Relaxed structures from a DFT study of Gd in place of Hf at the 180° domain wall on (100) in polar orthorhombic (Pca21) HfO2

They can include metastable forms and reference structures, such as a clean host or a free molecule. Learned potentials proposed many of the starting structures, and made any amorphous part.

The defect with the wall at one place (GdHf63O128, charge -1), relaxed in r2SCAN+rVV10:
192
Lattice="5.0433 5.0175 0 -5.0433 5.0175 0 0.0001 -0.3324 41.897" pbc="T T T"
O -1.275 3.882 0.118
O 3.768 3.882 0.118
O -3.837 6.074 0.497
O 1.206 6.074 0.497
Hf -0.197 2.419 1.141
Hf -0.197 7.437 1.141
Hf -2.68 4.741 1.473
Hf 2.363 4.741 1.473
O -1.021 5.834 2.092
O 4.022 5.834 2.092
O 1.08 3.393 2.497
O 1.08 8.411 2.497
O -1.444 3.413 2.722
O -1.444 8.431 2.722
O -3.466 5.778 3.195
O 1.577 5.778 3.195
Hf -0.202 4.788 3.759
Hf 4.842 4.788 3.759
Hf 2.33 2.424 4.092
Hf 2.33 7.442 4.092
O -0.908 1.45 4.644
O -0.908 6.468 4.644
O 1.073 3.808 5.126
O 1.073 8.825 5.126
O -1.453 3.813 5.32
O 3.59 3.813 5.32
O -3.422 6.475 5.834
O 1.621 6.475 5.834
Hf -0.195 2.459 6.378
Hf -0.195 7.477 6.378
Hf -2.711 4.788 6.711
Hf 2.332 4.788 6.711
O -0.891 5.777 7.228
O 4.152 5.777 7.228
O 1.072 3.429 7.754
O 1.072 8.447 7.753
O -1.449 3.429 7.927
O -1.449 8.447 7.927
O -3.406 5.785 8.452
O 1.638 5.785 8.452
Hf -0.195 4.807 8.992
Hf 4.849 4.807 8.992
Hf 2.329 2.469 9.33
Hf 2.329 7.487 9.33
O -0.881 1.497 9.832
O -0.881 6.514 9.832
O 1.072 3.85 10.368
O 1.072 8.867 10.367
O -1.453 3.848 10.534
O 3.59 3.847 10.535
O -3.407 6.518 11.065
O 1.636 6.517 11.065
Hf -0.193 2.491 11.608
Hf -0.192 7.508 11.608
Hf -2.713 4.821 11.946
Hf 2.33 4.82 11.946
O -0.884 0.786 12.438
O -0.884 5.805 12.44
O 1.07 3.455 12.982
O 1.07 8.474 12.977
O -1.45 3.461 13.145
O -1.45 8.48 13.15
O -3.406 5.816 13.671
O 1.637 5.815 13.67
Hf -0.195 4.835 14.223
Hf 4.849 4.837 14.224
Hf 2.327 2.498 14.564
Hf 2.327 7.516 14.559
O -0.885 1.526 15.051
O -0.887 6.539 15.056
O -3.97 3.879 15.577
O 1.073 3.883 15.592
O -1.451 3.878 15.758
O 3.591 3.872 15.77
O 1.621 1.525 16.273
O 1.624 6.534 16.271
Hf -0.195 2.523 16.841
Hf -0.187 7.54 16.843
Hf -2.715 4.857 17.175
Hf 2.326 4.852 17.183
O -0.909 0.833 17.671
O -0.911 5.862 17.696
O 1.07 3.485 18.207
O 1.08 8.51 18.166
O -1.45 3.49 18.37
O 3.607 3.502 18.407
O -3.431 5.869 18.868
O 1.583 5.869 18.861
Hf -0.208 4.869 19.465
Hf 4.864 4.874 19.456
Hf 2.32 2.542 19.815
Hf 2.331 7.515 19.789
O -1.003 1.436 20.354
O -1.014 6.467 20.433
O -3.988 3.849 20.74
O 1.112 3.986 20.807
O -1.37 3.798 20.944
O 3.609 3.88 21.064
O 1.43 1.585 21.384
O 1.499 6.531 21.477
Hf -0.146 2.586 22.091
Hf -0.129 7.629 22.12
Gd -2.645 4.941 22.382
Hf 2.351 4.92 22.411
O -1.325 1.294 23.061
O -1.152 6.351 23.253
O 1.27 3.467 23.417
O 1.203 8.416 23.548
O -1.181 3.68 23.739
O 3.773 3.818 23.699
O 1.403 5.867 24.105
O -3.783 6.013 24.145
Hf -2.323 2.282 24.723
Hf -2.33 7.332 24.714
Hf 0.134 4.636 25.03
Hf 0.172 9.631 25.045
O -1.528 5.707 25.713
O 3.571 5.728 25.715
O 1.434 3.3 26.084
O 1.456 8.292 26.121
O -1.076 3.301 26.339
O -1.081 8.303 26.318
O -4.103 5.649 26.832
O 0.938 5.675 26.799
Hf -2.322 4.671 27.342
Hf 2.713 4.678 27.319
Hf 0.184 2.304 27.656
Hf 0.191 7.334 27.67
O -1.609 6.348 28.265
O 3.419 6.349 28.26
O -3.602 3.69 28.748
O 1.441 3.688 28.723
O -1.076 3.698 28.935
O -1.078 8.726 28.922
O 0.891 1.349 29.456
O 0.895 6.36 29.45
Hf -2.336 7.361 29.946
Hf -2.334 2.34 29.954
Hf -4.859 4.671 30.284
Hf 0.184 4.67 30.281
O -1.634 5.669 30.848
O 3.411 5.667 30.849
O 1.443 3.321 31.358
O 1.443 8.336 31.365
O -1.081 3.313 31.541
O -1.081 8.329 31.536
O 0.879 0.651 32.07
O 0.879 5.669 32.068
Hf -2.336 4.696 32.565
Hf 2.707 4.695 32.564
Hf 0.187 2.355 32.902
Hf 0.188 7.373 32.902
O -1.641 1.375 33.456
O -1.641 6.393 33.456
O -3.602 3.731 33.975
O 1.441 3.73 33.972
O -1.08 3.734 34.152
O 3.963 3.735 34.15
O 0.885 1.385 34.676
O 0.886 6.403 34.675
Hf -2.339 2.374 35.184
Hf -2.339 7.391 35.183
Hf -4.855 4.703 35.516
Hf 0.188 4.703 35.516
O -1.626 5.708 36.073
O 3.417 5.707 36.073
O -3.596 3.351 36.583
O 1.447 3.352 36.582
O -1.079 3.354 36.778
O -1.079 8.372 36.778
O 0.902 0.694 37.261
O 0.902 5.712 37.261
Hf -2.336 4.739 37.803
Hf 2.707 4.739 37.803
Hf 0.196 2.375 38.136
Hf 0.196 7.393 38.136
O -1.582 1.383 38.712
O -1.582 6.401 38.712
O -3.605 3.748 39.181
O 1.438 3.748 39.181
O -1.086 3.77 39.407
O 3.957 3.77 39.407
O 1.014 1.329 39.814
O 1.014 6.347 39.814
Hf -2.368 2.42 40.422
Hf 2.675 2.42 40.422
Hf -4.852 4.742 40.754
Hf 0.191 4.742 40.754
O -1.213 1.087 41.41
O -1.213 6.105 41.41
O 1.268 3.281 41.785
O 1.268 8.298 41.785

The defect with the wall at one place (GdHf63O128, charge -1), relaxed in r2SCAN+rVV10:
192
Lattice="5.0433 5.0175 0 -5.0433 5.0175 0 0.0001 -0.3324 41.897" pbc="T T T"
O -1.274 3.877 0.117
O 3.769 3.877 0.117
O -3.835 6.062 0.509
O 1.208 6.062 0.509
Hf -0.213 2.391 1.139
Hf -0.213 7.409 1.139
Hf -2.693 4.704 1.478
Hf 2.351 4.704 1.478
O -1.026 5.792 2.092
O 4.018 5.792 2.092
O 1.073 3.337 2.499
O 1.073 8.354 2.499
O -1.458 3.362 2.719
O -1.458 8.38 2.719
O -3.477 5.712 3.202
O 1.567 5.712 3.202
Hf -0.208 4.716 3.76
Hf -0.208 9.734 3.76
Hf 2.324 2.355 4.093
Hf 2.324 7.372 4.093
O -0.92 1.37 4.644
O -0.92 6.387 4.644
O 1.06 3.72 5.129
O 1.06 8.737 5.129
O -1.46 3.725 5.319
O 3.583 3.724 5.32
O -3.426 6.38 5.834
O 1.617 6.38 5.834
Hf -0.207 2.351 6.379
Hf -0.207 7.369 6.379
Hf -2.723 4.685 6.711
Hf 2.32 4.685 6.711
O -0.895 5.66 7.228
O 4.148 5.66 7.228
O 1.065 3.307 7.753
O 1.065 8.324 7.753
O -1.461 3.306 7.924
O -1.461 8.324 7.925
O -3.419 5.655 8.453
O 1.624 5.655 8.453
Hf -0.202 4.664 8.991
Hf -0.202 9.681 8.991
Hf 2.321 2.333 9.33
Hf 2.322 7.35 9.33
O -0.893 1.349 9.829
O -0.893 6.366 9.829
O 1.06 3.694 10.37
O 1.06 8.711 10.368
O -1.459 3.692 10.532
O 3.584 3.691 10.533
O -3.41 6.355 11.064
O 1.633 6.354 11.063
Hf -0.205 2.313 11.606
Hf -0.205 7.33 11.606
Hf -2.724 4.649 11.944
Hf 2.318 4.649 11.945
O -0.887 5.618 12.437
O 4.156 5.618 12.436
O 1.062 3.264 12.981
O 1.062 8.283 12.976
O -1.463 3.269 13.139
O -1.463 8.287 13.143
O -3.416 5.616 13.674
O 1.627 5.615 13.672
Hf -0.202 4.622 14.221
Hf -0.202 9.64 14.221
Hf 2.321 2.294 14.562
Hf 2.321 7.311 14.559
O -0.89 1.312 15.043
O -0.893 6.327 15.046
O 1.06 3.658 15.594
O 1.061 8.673 15.581
O -1.459 3.655 15.751
O 3.583 3.651 15.758
O -3.414 6.315 16.282
O 1.631 6.307 16.275
Hf -0.207 2.274 16.833
Hf -0.201 7.292 16.835
Hf -2.723 4.617 17.177
Hf 2.318 4.611 17.181
O -0.893 5.591 17.672
O 4.148 5.584 17.657
O 1.064 3.218 18.208
O 1.075 8.244 18.168
O -1.46 3.222 18.351
O -1.452 8.248 18.377
O -3.414 5.576 18.905
O 1.605 5.584 18.888
Hf -0.19 9.583 19.447
Hf -0.213 4.572 19.458
Hf 2.312 2.281 19.809
Hf 2.344 7.248 19.78
O -0.925 1.191 20.304
O -0.955 6.22 20.36
O 1.088 3.709 20.819
O 1.029 8.554 20.752
O -1.385 3.516 20.937
O 3.591 3.586 21.027
O 1.544 1.377 21.467
O 1.661 6.302 21.546
Hf -0.194 2.216 22.084
Hf -0.166 7.254 22.087
Gd -2.699 4.604 22.396
Hf 2.328 4.587 22.414
O 4.142 5.532 22.953
O -0.754 5.604 23.042
O 1.08 3.232 23.436
O 1.031 8.128 23.573
O -1.47 8.201 23.676
O -1.375 3.132 23.751
O 1.638 5.566 24.159
O -3.641 5.707 24.186
Hf -0.11 4.543 24.709
Hf -0.167 9.537 24.708
Hf 2.324 2.22 25.046
Hf 2.349 7.242 25.057
O -1.325 5.849 25.698
O 3.772 5.87 25.76
O -3.779 3.7 26.119
O 1.261 3.674 26.101
O -1.236 3.405 26.341
O -1.239 8.406 26.326
O 1.314 6.232 26.711
O 1.36 1.245 26.769
Hf -2.311 4.872 27.331
Hf 2.725 4.867 27.321
Hf 0.151 2.543 27.665
Hf 0.173 7.578 27.669
O -1.503 1.444 28.325
O -1.465 6.458 28.324
O -3.591 3.895 28.725
O 1.446 3.889 28.71
O -1.072 3.868 28.949
O 3.971 3.877 28.935
O 0.943 1.512 29.436
O 0.955 6.528 29.424
Hf 2.725 2.491 29.942
Hf -2.315 2.492 29.955
Hf -4.846 4.857 30.285
Hf 0.196 4.86 30.277
O -1.61 5.837 30.874
O 3.439 5.836 30.878
O 1.452 3.477 31.342
O -3.593 3.474 31.35
O -1.066 3.467 31.545
O -1.068 8.48 31.539
O 0.904 0.8 32.065
O 0.904 5.82 32.059
Hf -2.326 4.823 32.57
Hf 2.716 4.82 32.567
Hf 0.192 2.491 32.899
Hf 0.193 7.509 32.9
O -1.621 1.491 33.463
O -1.62 6.509 33.463
O -3.592 3.842 33.972
O 1.45 3.841 33.97
O -1.075 3.846 34.157
O 3.968 3.846 34.154
O 0.894 1.489 34.674
O 0.894 6.505 34.672
Hf -2.328 2.465 35.186
Hf 2.716 2.465 35.186
Hf -4.844 4.802 35.517
Hf 0.198 4.802 35.517
O -1.621 5.793 36.077
O 3.423 5.793 36.077
O -3.592 3.431 36.582
O 1.451 3.431 36.581
O -1.069 3.433 36.778
O -1.069 8.45 36.778
O 0.914 0.767 37.261
O 0.914 5.784 37.261
Hf -2.332 4.798 37.805
Hf 2.712 4.798 37.805
Hf 0.199 2.437 38.136
Hf 0.2 7.455 38.136
O -1.572 1.439 38.707
O -1.572 6.456 38.707
O -3.593 3.788 39.185
O 1.45 3.788 39.184
O -1.082 3.816 39.407
O 3.962 3.816 39.407
O 1.018 1.361 39.815
O 1.018 6.378 39.815
Hf -2.358 2.447 40.419
Hf 2.685 2.447 40.419
Hf -4.838 4.761 40.758
Hf 0.205 4.761 40.758
O -1.216 1.089 41.399
O -1.216 6.107 41.399
O 1.265 3.275 41.788
O 1.265 8.292 41.788

The defect with the wall at one place (GdHf63O128, charge -1), relaxed in r2SCAN+rVV10:
192
Lattice="5.0433 5.0175 0 -5.0433 5.0175 0 0.0001 -0.3324 41.897" pbc="T T T"
O -1.283 3.883 0.119
O 3.761 3.883 0.119
O -3.844 6.077 0.495
O 1.2 6.077 0.495
Hf -0.201 2.424 1.141
Hf -0.201 7.442 1.141
Hf -2.685 4.748 1.472
Hf 2.358 4.748 1.472
O -1.027 5.841 2.092
O 4.016 5.841 2.092
O 1.076 3.402 2.496
O 1.076 8.419 2.496
O -1.448 3.421 2.722
O -1.448 8.439 2.722
O -3.471 5.788 3.193
O 1.572 5.788 3.193
Hf -0.206 4.798 3.759
Hf 4.837 4.798 3.759
Hf 2.326 2.434 4.091
Hf 2.326 7.451 4.09
O -0.911 1.461 4.644
O -0.912 6.479 4.644
O 1.069 3.819 5.125
O 1.069 8.837 5.125
O -1.457 3.825 5.319
O 3.586 3.825 5.319
O -3.426 6.487 5.833
O 1.617 6.487 5.833
Hf -0.198 2.473 6.377
Hf -0.198 7.49 6.377
Hf -2.715 4.801 6.71
Hf 2.329 4.801 6.71
O -0.894 5.79 7.227
O 4.149 5.79 7.226
O 1.068 3.444 7.753
O 1.068 8.462 7.752
O -1.452 3.444 7.925
O -1.452 8.461 7.925
O -3.408 5.801 8.451
O 1.635 5.801 8.451
Hf -0.198 4.824 8.99
Hf 4.845 4.824 8.99
Hf 2.325 2.486 9.329
Hf 2.326 7.503 9.328
O -0.882 1.516 9.829
O -0.882 6.533 9.829
O 1.069 3.869 10.367
O 1.069 8.886 10.366
O -1.456 3.867 10.53
O 3.587 3.866 10.531
O -3.409 6.538 11.065
O 1.635 6.537 11.064
Hf -0.195 2.512 11.605
Hf -0.195 7.529 11.605
Hf -2.715 4.841 11.944
Hf 2.328 4.84 11.944
O -0.883 0.805 12.433
O -0.883 5.822 12.435
O 1.067 3.477 12.982
O 1.067 8.495 12.977
O -1.452 3.481 13.139
O 3.59 3.481 13.143
O -3.401 5.836 13.673
O 1.641 5.835 13.671
Hf -0.197 4.859 14.22
Hf 4.846 4.859 14.219
Hf 2.327 2.523 14.562
Hf 2.327 7.541 14.557
O -0.876 1.557 15.042
O -0.879 6.571 15.045
O -3.972 3.906 15.579
O 1.07 3.909 15.594
O -1.455 3.907 15.746
O 3.587 3.902 15.754
O 1.635 1.558 16.286
O 1.637 6.567 16.278
Hf -0.196 2.55 16.833
Hf -0.188 7.568 16.833
Hf -2.711 4.884 17.177
Hf 2.33 4.877 17.179
O -0.885 0.843 17.65
O -0.882 5.869 17.665
O 1.07 3.507 18.215
O 1.081 8.532 18.169
O -1.448 3.508 18.345
O 3.602 3.518 18.374
O -3.389 5.87 18.914
O 1.63 5.876 18.89
Hf 4.858 4.879 19.442
Hf -0.207 4.89 19.453
Hf -2.688 2.534 19.78
Hf 2.321 2.589 19.811
O -0.889 1.526 20.293
O -0.93 6.555 20.347
O -4.004 3.859 20.746
O 1.094 4.048 20.831
O -1.383 3.851 20.916
O 3.598 3.927 21.015
O 1.572 1.74 21.495
O 1.699 6.647 21.569
Hf -0.181 2.594 22.078
Hf -0.149 7.616 22.088
Gd -2.691 4.942 22.377
Hf 2.348 4.919 22.418
O -0.84 0.871 22.933
O -0.7 5.934 22.998
O 1.088 3.58 23.462
O 1.035 8.488 23.573
O -1.374 3.519 23.737
O 3.589 3.555 23.66
O 1.741 5.877 24.214
O -3.488 5.981 24.251
Hf 4.855 4.943 24.708
Hf -0.139 4.953 24.71
Hf 2.332 2.598 25.048
Hf -2.701 2.601 25.052
O -0.933 6.608 25.638
O -0.927 1.572 25.672
O -3.955 3.986 26.128
O 1.092 3.959 26.106
O -1.426 3.983 26.341
O 3.612 3.98 26.331
O 1.508 6.568 26.748
O 1.546 1.578 26.789
Hf -0.148 2.625 27.333
Hf -0.153 7.652 27.328
Hf -2.704 4.96 27.663
Hf 2.339 4.963 27.66
O -1.301 1.304 28.361
O -1.284 6.318 28.365
O 1.252 3.514 28.717
O 1.252 8.52 28.719
O -1.248 3.77 28.949
O 3.795 3.775 28.942
O -3.722 5.961 29.337
O 1.326 5.961 29.332
Hf -2.332 2.315 29.949
Hf -2.332 7.333 29.943
Hf -4.895 4.637 30.276
Hf 0.147 4.642 30.273
O -1.502 5.743 30.938
O 3.546 5.741 30.937
O 1.431 3.297 31.321
O 1.431 8.314 31.325
O -1.089 3.318 31.556
O -1.089 8.332 31.553
O -4.105 5.679 32.03
O 0.939 5.682 32.027
Hf -2.333 4.694 32.565
Hf 2.71 4.693 32.563
Hf 0.179 2.325 32.892
Hf 0.179 7.342 32.894
O -1.618 1.344 33.489
O -1.617 6.362 33.49
O 1.432 3.708 33.95
O -3.612 3.708 33.951
O -1.087 3.716 34.16
O 3.956 3.717 34.158
O 0.898 1.36 34.661
O 0.898 6.377 34.66
Hf -2.345 2.364 35.187
Hf -2.345 7.382 35.187
Hf -4.865 4.693 35.512
Hf 0.178 4.693 35.512
O -1.622 5.705 36.084
O 3.422 5.705 36.084
O -3.608 3.348 36.574
O 1.435 3.348 36.574
O -1.091 3.348 36.783
O -1.091 8.365 36.783
O 0.9 0.694 37.255
O 0.9 5.711 37.255
Hf -2.345 4.735 37.805
Hf 2.699 4.735 37.805
Hf 0.186 2.368 38.134
Hf 0.187 7.386 38.134
O -1.587 1.376 38.718
O -1.587 6.393 38.718
O -3.615 3.742 39.177
O 1.428 3.741 39.177
O -1.096 3.766 39.409
O 3.947 3.766 39.409
O 1.009 1.324 39.812
O 1.009 6.342 39.812
Hf -2.377 2.417 40.423
Hf 2.666 2.417 40.423
Hf -4.862 4.742 40.753
Hf 0.181 4.742 40.753
O -1.219 1.089 41.412
O -1.219 6.106 41.412
O 1.261 3.284 41.784
O 1.261 8.301 41.784
